Relaxed surfaces of NiV2O6 (P-1)

Miller indices refer to the conventional cell with roughly a = 4.8 Å, b = 7.1 Å, c = 8.8 Å, alpha = 102.1°, beta = 90.2°, gamma = 94.5°. A slab's termination, or an adsorbate's site, needn't be the most stable one. Unless it was free, the lattice is the bulk crystal's, which may come from another functional.

A (110) slab (12 Ni, 72 O and 24 V atoms), relaxed in r2SCAN:
108
Lattice="11.3829 0 0 -0.2155 13.4661 0 0 0 23.9217" pbc="T T F"
O 3.968 4.277 7.297
O 9.552 11.011 7.297
O 8.856 1.605 8.028
O 11.064 4.388 8.02
O 3.057 8.338 8.028
O 5.265 11.121 8.02
O 1.618 6.149 8.516
O 7.201 12.882 8.516
V 3.762 4.359 8.853
V 9.345 11.092 8.852
V 0.421 5.036 9.239
V 6.005 11.769 9.239
V 8.341 0.77 9.251
O 2.123 3.686 9.292
V 2.542 7.503 9.251
O 7.707 10.419 9.292
O 4.099 6.068 9.4
O 9.683 12.801 9.4
O 4.935 3.343 9.631
O 10.519 10.076 9.631
O 7.006 1.737 9.905
O 10.615 6.201 9.889
O 1.207 8.47 9.905
O 4.816 12.934 9.889
Ni 6.83 3.703 10.031
O 6.68 5.755 9.99
Ni 1.031 10.436 10.031
O 0.881 12.488 9.99
O 3.031 1.277 10.071
O 8.761 4.035 10.142
Ni 8.667 6.014 10.117
O 8.615 8.01 10.071
O 2.961 10.768 10.142
Ni 2.868 12.747 10.117
Ni 5.082 1.403 10.267
Ni 10.665 8.136 10.267
O 9.714 1.37 10.607
O 0.145 3.606 10.611
O 3.915 8.103 10.607
O 5.729 10.339 10.611
V 1.917 2.455 10.687
V 5.344 6.602 10.717
V 7.501 9.188 10.687
V 10.928 13.335 10.717
V 9.893 3.083 11.042
V 4.094 9.816 11.042
O 1.81 6.022 11.279
O 7.394 12.755 11.279
O 0.78 1.22 11.528
O 6.364 7.953 11.528
O 2.717 3.171 11.89
O 6.59 3.574 11.938
O 8.301 9.904 11.89
O 0.791 10.307 11.938
O 4.897 5.712 11.983
O 8.769 6.115 12.031
O 10.48 12.445 11.983
O 2.97 12.848 12.031
O 5.123 1.332 12.394
O 10.706 8.065 12.394
O 9.676 3.264 12.643
O 3.877 9.997 12.643
V 1.593 6.203 12.879
V 7.177 12.936 12.88
V 3.986 0.098 13.235
V 6.142 2.684 13.204
V 9.569 6.831 13.235
V 0.343 9.417 13.204
O 7.571 1.183 13.315
O -0.042 5.68 13.311
O 1.772 7.916 13.315
O 5.542 12.413 13.311
Ni 0.821 1.15 13.655
Ni 6.405 7.883 13.655
Ni 2.82 3.272 13.805
O 2.726 5.251 13.78
Ni 8.403 10.005 13.805
O 8.31 11.984 13.78
O 2.871 1.276 13.851
O 4.806 3.531 13.931
Ni 4.656 5.583 13.891
O 8.455 8.009 13.851
O 10.39 10.264 13.931
Ni 10.24 12.316 13.891
O 10.28 0.816 14.017
O 0.871 3.085 14.033
O 4.481 7.549 14.017
O 6.455 9.818 14.033
O 6.551 5.943 14.291
O 0.752 12.676 14.291
O 7.387 3.218 14.521
O 1.588 9.951 14.521
O 9.363 5.6 14.629
O 3.564 12.333 14.629
V 8.945 1.783 14.671
V 11.065 4.25 14.683
V 3.145 8.516 14.671
V 5.266 10.983 14.683
V 7.725 4.927 15.069
V 1.926 11.66 15.069
O 9.869 3.137 15.405
O 4.07 9.87 15.405
O 8.43 0.948 15.893
O 0.422 4.898 15.902
O 2.631 7.681 15.893
O 6.006 11.631 15.902
O 7.518 5.008 16.624
O 1.719 11.741 16.624

A (110) slab with OH added as an adsorbate (1 H, 12 Ni, 73 O and 24 V atoms, net moment 1 μB), relaxed in r2SCAN with the first 72 atoms held:
110
Lattice="11.3829 0 0 -0.2155 13.4661 0 0 0 23.9217" pbc="T T F"
O 3.968 4.277 6.047
O 9.552 11.011 6.047
O 8.856 1.605 6.778
O 11.064 4.388 6.77
O 3.057 8.338 6.778
O 5.265 11.121 6.77
O 1.618 6.149 7.266
O 7.201 12.882 7.266
V 3.762 4.359 7.603
V 9.345 11.092 7.602
V 8.341 0.77 8.001
O 2.123 3.686 8.042
V 0.421 5.036 7.989
V 2.542 7.503 8.001
O 7.707 10.419 8.042
V 6.005 11.769 7.989
O 4.099 6.068 8.15
O 9.683 12.801 8.15
O 4.935 3.343 8.381
O 10.519 10.076 8.381
O 10.615 6.201 8.639
O 4.816 12.934 8.639
O 7.006 1.737 8.655
O 6.68 5.755 8.74
O 1.207 8.47 8.655
O 0.881 12.488 8.74
O 3.031 1.277 8.821
Ni 6.83 3.703 8.781
O 8.615 8.01 8.821
Ni 1.031 10.436 8.781
O 8.761 4.035 8.892
Ni 8.667 6.014 8.867
O 2.961 10.768 8.892
Ni 2.868 12.747 8.867
Ni 5.082 1.403 9.017
Ni 10.665 8.136 9.017
O 9.714 1.37 9.357
V 1.917 2.455 9.437
O 0.145 3.606 9.361
O 3.915 8.103 9.357
V 7.501 9.188 9.437
O 5.729 10.339 9.361
V 5.344 6.602 9.467
V 10.928 13.335 9.467
V 9.893 3.083 9.792
V 4.094 9.816 9.792
O 1.81 6.022 10.029
O 7.394 12.755 10.029
O 0.78 1.22 10.278
O 6.364 7.953 10.278
O 2.717 3.171 10.64
O 8.301 9.904 10.64
O 6.59 3.574 10.688
O 4.897 5.712 10.733
O 0.791 10.307 10.688
O 10.48 12.445 10.733
O 8.769 6.115 10.781
O 2.97 12.848 10.781
O 5.123 1.332 11.144
O 10.706 8.065 11.144
O 9.676 3.264 11.393
O 3.877 9.997 11.393
V 1.593 6.203 11.629
V 7.177 12.936 11.63
V 3.986 0.098 11.985
V 6.142 2.684 11.954
V 9.569 6.831 11.985
V 0.343 9.417 11.954
O 7.571 1.183 12.065
O -0.042 5.68 12.061
O 1.772 7.916 12.065
O 5.542 12.413 12.061
Ni 0.822 1.15 12.401
Ni 6.411 7.895 12.368
O 2.731 5.24 12.485
O 8.311 11.985 12.531
O 2.868 1.272 12.601
Ni 2.83 3.267 12.555
O 8.459 8.016 12.598
Ni 8.408 10.009 12.554
Ni 10.24 12.319 12.64
O 4.803 3.496 12.673
O 4.482 7.585 12.746
O 10.393 10.266 12.684
O 10.283 0.818 12.764
O 0.878 3.085 12.781
O 6.456 9.825 12.779
Ni 4.649 5.585 12.868
O 6.578 5.953 12.916
O 0.753 12.675 13.04
O 7.397 3.224 13.27
O 1.592 9.949 13.273
V 8.949 1.788 13.419
V 11.075 4.247 13.432
O 9.364 5.601 13.381
V 3.151 8.532 13.405
V 5.271 10.991 13.429
O 3.566 12.332 13.382
V 7.714 4.944 13.774
V 1.926 11.662 13.82
O 4.068 9.874 14.15
O 9.88 3.137 14.156
O 8.435 0.952 14.641
O 0.437 4.902 14.646
O 4.362 5.386 14.641
O 2.676 7.665 14.64
O 6.009 11.633 14.652
H 3.836 6.144 14.977
O 7.453 5.081 15.317
O 1.717 11.742 15.375

A (110) slab with OH added as an adsorbate (1 H, 12 Ni, 73 O and 24 V atoms, net moment 3 μB), relaxed in r2SCAN with the first 72 atoms held:
110
Lattice="11.3829 0 0 -0.2155 13.4661 0 0 0 23.9217" pbc="T T F"
O 3.968 4.277 6.047
O 9.552 11.011 6.047
O 8.856 1.605 6.778
O 11.064 4.388 6.77
O 3.057 8.338 6.778
O 5.265 11.121 6.77
O 1.618 6.149 7.266
O 7.201 12.882 7.266
V 3.762 4.359 7.603
V 9.345 11.092 7.602
V 8.341 0.77 8.001
O 2.123 3.686 8.042
V 0.421 5.036 7.989
V 2.542 7.503 8.001
O 7.707 10.419 8.042
V 6.005 11.769 7.989
O 4.099 6.068 8.15
O 9.683 12.801 8.15
O 4.935 3.343 8.381
O 10.519 10.076 8.381
O 10.615 6.201 8.639
O 4.816 12.934 8.639
O 7.006 1.737 8.655
O 6.68 5.755 8.74
O 1.207 8.47 8.655
O 0.881 12.488 8.74
O 3.031 1.277 8.821
Ni 6.83 3.703 8.781
O 8.615 8.01 8.821
Ni 1.031 10.436 8.781
O 8.761 4.035 8.892
Ni 8.667 6.014 8.867
O 2.961 10.768 8.892
Ni 2.868 12.747 8.867
Ni 5.082 1.403 9.017
Ni 10.665 8.136 9.017
O 9.714 1.37 9.357
V 1.917 2.455 9.437
O 0.145 3.606 9.361
O 3.915 8.103 9.357
V 7.501 9.188 9.437
O 5.729 10.339 9.361
V 5.344 6.602 9.467
V 10.928 13.335 9.467
V 9.893 3.083 9.792
V 4.094 9.816 9.792
O 1.81 6.022 10.029
O 7.394 12.755 10.029
O 0.78 1.22 10.278
O 6.364 7.953 10.278
O 2.717 3.171 10.64
O 8.301 9.904 10.64
O 6.59 3.574 10.688
O 4.897 5.712 10.733
O 0.791 10.307 10.688
O 10.48 12.445 10.733
O 8.769 6.115 10.781
O 2.97 12.848 10.781
O 5.123 1.332 11.144
O 10.706 8.065 11.144
O 9.676 3.264 11.393
O 3.877 9.997 11.393
V 1.593 6.203 11.629
V 7.177 12.936 11.63
V 3.986 0.098 11.985
V 6.142 2.684 11.954
V 9.569 6.831 11.985
V 0.343 9.417 11.954
O 7.571 1.183 12.065
O -0.042 5.68 12.061
O 1.772 7.916 12.065
O 5.542 12.413 12.061
Ni 0.829 1.153 12.39
Ni 6.406 7.889 12.406
O 2.727 5.252 12.53
O 8.324 11.986 12.49
O 2.878 1.283 12.601
Ni 2.825 3.276 12.554
Ni 4.656 5.589 12.641
O 8.455 8.006 12.603
Ni 8.414 10.012 12.569
O 10.378 10.247 12.624
O 10.274 0.827 12.715
O 4.811 3.534 12.684
Ni 10.238 12.32 12.69
O 0.874 3.087 12.776
O 4.482 7.553 12.765
O 6.462 9.823 12.789
O 0.773 12.679 12.884
O 6.551 5.946 13.04
O 7.396 3.217 13.27
O 1.585 9.956 13.277
V 8.951 1.795 13.398
V 11.072 4.254 13.427
O 9.364 5.593 13.38
V 3.146 8.519 13.422
V 5.267 10.982 13.435
O 3.558 12.33 13.373
V 7.723 4.93 13.818
V 1.899 11.682 13.774
O 9.878 3.125 14.144
O 4.077 9.867 14.158
O 10.04 12.14 14.446
O 8.463 0.932 14.625
O 0.427 4.896 14.65
O 2.633 7.68 14.642
O 6.007 11.641 14.649
H 9.362 12.782 14.725
O 1.662 11.824 15.316
O 7.516 5.008 15.373

A (110) slab (12 Ni, 72 O and 24 V atoms), relaxed in HSE06+D4 with the first 72 atoms held:
108
Lattice="11.3829 0 0 -0.2155 13.4661 0 0 0 23.9217" pbc="T T F"
O 3.968 4.277 6.047
O 9.552 11.011 6.047
O 8.856 1.605 6.778
O 11.064 4.388 6.77
O 3.057 8.338 6.778
O 5.265 11.121 6.77
O 1.618 6.149 7.266
O 7.201 12.882 7.266
V 3.762 4.359 7.603
V 9.345 11.092 7.602
V 8.341 0.77 8.001
O 2.123 3.686 8.042
V 0.421 5.036 7.989
V 2.542 7.503 8.001
O 7.707 10.419 8.042
V 6.005 11.769 7.989
O 4.099 6.068 8.15
O 9.683 12.801 8.15
O 4.935 3.343 8.381
O 10.519 10.076 8.381
O 10.615 6.201 8.639
O 4.816 12.934 8.639
O 7.006 1.737 8.655
O 6.68 5.755 8.74
O 1.207 8.47 8.655
O 0.881 12.488 8.74
O 3.031 1.277 8.821
Ni 6.83 3.703 8.781
O 8.615 8.01 8.821
Ni 1.031 10.436 8.781
O 8.761 4.035 8.892
Ni 8.667 6.014 8.867
O 2.961 10.768 8.892
Ni 2.868 12.747 8.867
Ni 5.082 1.403 9.017
Ni 10.665 8.136 9.017
O 9.714 1.37 9.357
V 1.917 2.455 9.437
O 0.145 3.606 9.361
O 3.915 8.103 9.357
V 7.501 9.188 9.437
O 5.729 10.339 9.361
V 5.344 6.602 9.467
V 10.928 13.335 9.467
V 9.893 3.083 9.792
V 4.094 9.816 9.792
O 1.81 6.022 10.029
O 7.394 12.755 10.029
O 0.78 1.22 10.278
O 6.364 7.953 10.278
O 2.717 3.171 10.64
O 8.301 9.904 10.64
O 6.59 3.574 10.688
O 4.897 5.712 10.733
O 0.791 10.307 10.688
O 10.48 12.445 10.733
O 8.769 6.115 10.781
O 2.97 12.848 10.781
O 5.123 1.332 11.144
O 10.706 8.065 11.144
O 9.676 3.264 11.393
O 3.877 9.997 11.393
V 1.593 6.203 11.629
V 7.177 12.936 11.63
V 3.986 0.098 11.985
V 6.142 2.684 11.954
V 9.569 6.831 11.985
V 0.343 9.417 11.954
O 7.571 1.183 12.065
O -0.042 5.68 12.061
O 1.772 7.916 12.065
O 5.542 12.413 12.061
Ni 0.814 1.15 12.417
Ni 6.398 7.883 12.417
O 2.708 5.267 12.519
O 8.292 12 12.519
O 2.896 1.254 12.604
Ni 2.819 3.27 12.575
O 8.48 7.987 12.604
Ni 8.402 10.003 12.575
O 4.83 3.51 12.683
Ni 4.655 5.584 12.664
O 10.414 10.243 12.683
Ni 10.239 12.318 12.664
O 10.262 0.822 12.782
O 0.861 3.095 12.8
O 4.463 7.555 12.782
O 6.445 9.828 12.8
O 6.563 5.93 13.052
O 0.764 12.663 13.053
O 7.39 3.22 13.245
O 1.591 9.953 13.245
V 8.941 1.785 13.411
V 11.062 4.247 13.421
O 9.358 5.597 13.354
V 3.142 8.518 13.411
V 5.263 10.98 13.421
O 3.559 12.33 13.354
V 7.732 4.918 13.798
V 1.933 11.651 13.798
O 9.854 3.149 14.12
O 4.055 9.882 14.12
O 8.426 0.982 14.632
O 0.388 4.892 14.638
O 2.627 7.715 14.632
O 5.972 11.625 14.638
O 7.54 4.989 15.338
O 1.741 11.722 15.338

A (110) slab with OH added as an adsorbate (1 H, 12 Ni, 73 O and 24 V atoms, net moment 3 μB), relaxed in HSE06+D4 with the first 72 atoms held:
110
Lattice="11.3829 0 0 -0.2155 13.4661 0 0 0 23.9217" pbc="T T F"
O 3.968 4.277 6.047
O 9.552 11.011 6.047
O 8.856 1.605 6.778
O 11.064 4.388 6.77
O 3.057 8.338 6.778
O 5.265 11.121 6.77
O 1.618 6.149 7.266
O 7.201 12.882 7.266
V 3.762 4.359 7.603
V 9.345 11.092 7.602
V 8.341 0.77 8.001
O 2.123 3.686 8.042
V 0.421 5.036 7.989
V 2.542 7.503 8.001
O 7.707 10.419 8.042
V 6.005 11.769 7.989
O 4.099 6.068 8.15
O 9.683 12.801 8.15
O 4.935 3.343 8.381
O 10.519 10.076 8.381
O 10.615 6.201 8.639
O 4.816 12.934 8.639
O 7.006 1.737 8.655
O 6.68 5.755 8.74
O 1.207 8.47 8.655
O 0.881 12.488 8.74
O 3.031 1.277 8.821
Ni 6.83 3.703 8.781
O 8.615 8.01 8.821
Ni 1.031 10.436 8.781
O 8.761 4.035 8.892
Ni 8.667 6.014 8.867
O 2.961 10.768 8.892
Ni 2.868 12.747 8.867
Ni 5.082 1.403 9.017
Ni 10.665 8.136 9.017
O 9.714 1.37 9.357
V 1.917 2.455 9.437
O 0.145 3.606 9.361
O 3.915 8.103 9.357
V 7.501 9.188 9.437
O 5.729 10.339 9.361
V 5.344 6.602 9.467
V 10.928 13.335 9.467
V 9.893 3.083 9.792
V 4.094 9.816 9.792
O 1.81 6.022 10.029
O 7.394 12.755 10.029
O 0.78 1.22 10.278
O 6.364 7.953 10.278
O 2.717 3.171 10.64
O 8.301 9.904 10.64
O 6.59 3.574 10.688
O 4.897 5.712 10.733
O 0.791 10.307 10.688
O 10.48 12.445 10.733
O 8.769 6.115 10.781
O 2.97 12.848 10.781
O 5.123 1.332 11.144
O 10.706 8.065 11.144
O 9.676 3.264 11.393
O 3.877 9.997 11.393
V 1.593 6.203 11.629
V 7.177 12.936 11.63
V 3.986 0.098 11.985
V 6.142 2.684 11.954
V 9.569 6.831 11.985
V 0.343 9.417 11.954
O 7.571 1.183 12.065
O -0.042 5.68 12.061
O 1.772 7.916 12.065
O 5.542 12.413 12.061
Ni 0.821 1.15 12.4
Ni 6.398 7.891 12.418
O 2.709 5.267 12.52
O 8.309 12.002 12.48
O 2.902 1.259 12.606
Ni 2.823 3.272 12.575
O 8.481 7.983 12.608
Ni 8.414 10.01 12.59
O 10.405 10.232 12.635
O 10.251 0.83 12.734
O 4.835 3.512 12.687
Ni 4.654 5.591 12.665
Ni 10.233 12.323 12.711
O 0.862 3.097 12.793
O 4.464 7.56 12.78
O 6.453 9.835 12.806
O 0.777 12.666 12.913
O 6.562 5.933 13.053
O 7.399 3.218 13.243
O 1.591 9.957 13.249
O 3.555 12.327 13.348
V 8.946 1.796 13.391
V 11.068 4.252 13.415
O 9.36 5.588 13.354
V 3.142 8.523 13.413
V 5.264 10.982 13.426
V 7.731 4.921 13.796
V 1.909 11.672 13.754
O 9.865 3.134 14.11
O 4.064 9.879 14.124
O 9.984 12.156 14.483
O 8.454 0.967 14.619
O 0.392 4.889 14.635
O 2.629 7.716 14.632
O 5.972 11.638 14.637
H 9.336 12.826 14.763
O 7.54 4.987 15.336
O 1.685 11.796 15.282
